Relaxed structures: Au4In3Sb

In Au4In3Sb, one Au atom in 16 (next to 2 Au, 3 In and 4 Sb) was replaced by Ag or Hg. All runs used one cell of 32 atoms, in which the atoms and the lattice relaxed.

Au4In3Sb (Pmm2), relaxed in r2SCAN:
{"group": "Pmm2", "cell": {"a": 3.91, "b": 4.128, "c": 10.682}, "sites": [["Au", "1a", 0, 0, 0.9925], ["Au", "1b", 0, 0.5, 0.1885], ["Au", "1c", 0.5, 0, 0.5014], ["Au", "1d", 0.5, 0.5, 0.6879], ["In", "1a", 0, 0, 0.7285], ["In", "1b", 0, 0.5, 0.4495], ["In", "1c", 0.5, 0, 0.2401], ["Sb", "1d", 0.5, 0.5, 0.9485]]}

Au4In3Sb (Pmm2), relaxed in PBEsol:
{"group": "Pmm2", "cell": {"a": 3.841, "b": 4.143, "c": 10.538}, "sites": [["Au", "1a", 0, 0, 0.9964], ["Au", "1b", 0, 0.5, 0.1859], ["Au", "1c", 0.5, 0, 0.5023], ["Au", "1d", 0.5, 0.5, 0.685], ["In", "1a", 0, 0, 0.7304], ["In", "1b", 0, 0.5, 0.4491], ["In", "1c", 0.5, 0, 0.2392], ["Sb", "1d", 0.5, 0.5, 0.9486]]}

Ag substituting for Au (next to 2 Au, 3 In and 4 Sb) in Au4In3Sb (Pmm2), 1 in 16, relaxed in r2SCAN:
{"group": "Fmm2", "cell": {"a": 8.272, "b": 15.645, "c": 21.342}, "sites": [["Ag", "4a", 0, 0, 0.9984], ["Au", "4a", 0, 0, 0.5034], ["Au", "8b", 0.25, 0.25, 0.4061], ["Au", "8c", 0, 0.1249, 0.7497], ["Au", "8c", 0, 0.1253, 0.2493], ["Au", "8c", 0, 0.2499, 0.0048], ["Au", "8d", 0.2478, 0, 0.4055], ["Au", "16e", 0.2496, 0.1248, 0.6565], ["In", "4a", 0, 0, 0.1334], ["In", "4a", 0, 0, 0.6354], ["In", "8b", 0.25, 0.25, 0.2757], ["In", "8c", 0, 0.1245, 0.8801], ["In", "8c", 0, 0.1258, 0.3801], ["In", "8c", 0, 0.2499, 0.137], ["In", "8d", 0.2491, 0, 0.2745], ["Sb", "16e", 0.2474, 0.127, 0.526]]}

Ag substituting for Au (next to 2 Au, 3 In and 4 Sb) in Au4In3Sb (Pmm2), 1 in 16, relaxed in PBEsol:
{"group": "Fmm2", "cell": {"a": 8.308, "b": 15.351, "c": 21.046}, "sites": [["Ag", "4a", 0, 0, 0.9984], ["Au", "4a", 0, 0, 0.5018], ["Au", "8b", 0.25, 0.25, 0.4071], ["Au", "8c", 0, 0.1247, 0.7491], ["Au", "8c", 0, 0.1247, 0.2488], ["Au", "8c", 0, 0.2497, 0.0021], ["Au", "8d", 0.2487, 0, 0.4074], ["Au", "16e", 0.2497, 0.1252, 0.6579], ["In", "4a", 0, 0, 0.1334], ["In", "4a", 0, 0, 0.6348], ["In", "8b", 0.25, 0.25, 0.2755], ["In", "8c", 0, 0.1245, 0.8805], ["In", "8c", 0, 0.1256, 0.3806], ["In", "8c", 0, 0.2498, 0.1354], ["In", "8d", 0.2496, 0, 0.2753], ["Sb", "16e", 0.2479, 0.1263, 0.5258]]}

Hg substituting for Au (next to 2 Au, 3 In and 4 Sb) in Au4In3Sb (Pmm2), 1 in 16, relaxed in r2SCAN:
{"group": "Fmm2", "cell": {"a": 8.272, "b": 15.762, "c": 21.418}, "sites": [["Au", "4a", 0, 0, 0.4976], ["Au", "8b", 0.25, 0.25, 0.0948], ["Au", "8c", 0, 0.1255, 0.2508], ["Au", "8c", 0, 0.1257, 0.7508], ["Au", "8c", 0, 0.2436, 0.9948], ["Au", "8d", 0.2476, 0, 0.5961], ["Au", "16e", 0.249, 0.1249, 0.3441], ["Hg", "4a", 0, 0, 0.997], ["In", "4a", 0, 0, 0.3644], ["In", "4a", 0, 0, 0.8594], ["In", "8b", 0.25, 0.25, 0.2249], ["In", "8c", 0, 0.1258, 0.6208], ["In", "8c", 0, 0.1259, 0.1212], ["In", "8c", 0, 0.249, 0.8618], ["In", "8d", 0.249, 0, 0.2264], ["Sb", "16e", 0.2354, 0.1313, 0.4735]]}

Hg substituting for Au (next to 2 Au, 3 In and 4 Sb) in Au4In3Sb (Pmm2), 1 in 16, relaxed in PBEsol:
{"group": "Fmm2", "cell": {"a": 8.279, "b": 15.513, "c": 21.124}, "sites": [["Au", "4a", 0, 0, 0.5012], ["Au", "8b", 0.25, 0.25, 0.4061], ["Au", "8c", 0, 0.1252, 0.7487], ["Au", "8c", 0, 0.1253, 0.2488], ["Au", "8c", 0, 0.2422, 0.002], ["Au", "8d", 0.2486, 0, 0.4063], ["Au", "16e", 0.2493, 0.1254, 0.6572], ["Hg", "4a", 0, 0, 0.0028], ["In", "4a", 0, 0, 0.1396], ["In", "4a", 0, 0, 0.6354], ["In", "8b", 0.25, 0.25, 0.2749], ["In", "8c", 0, 0.1256, 0.3799], ["In", "8c", 0, 0.1257, 0.8793], ["In", "8c", 0, 0.2489, 0.1361], ["In", "8d", 0.2491, 0, 0.7748], ["Sb", "16e", 0.2344, 0.1306, 0.5261]]}
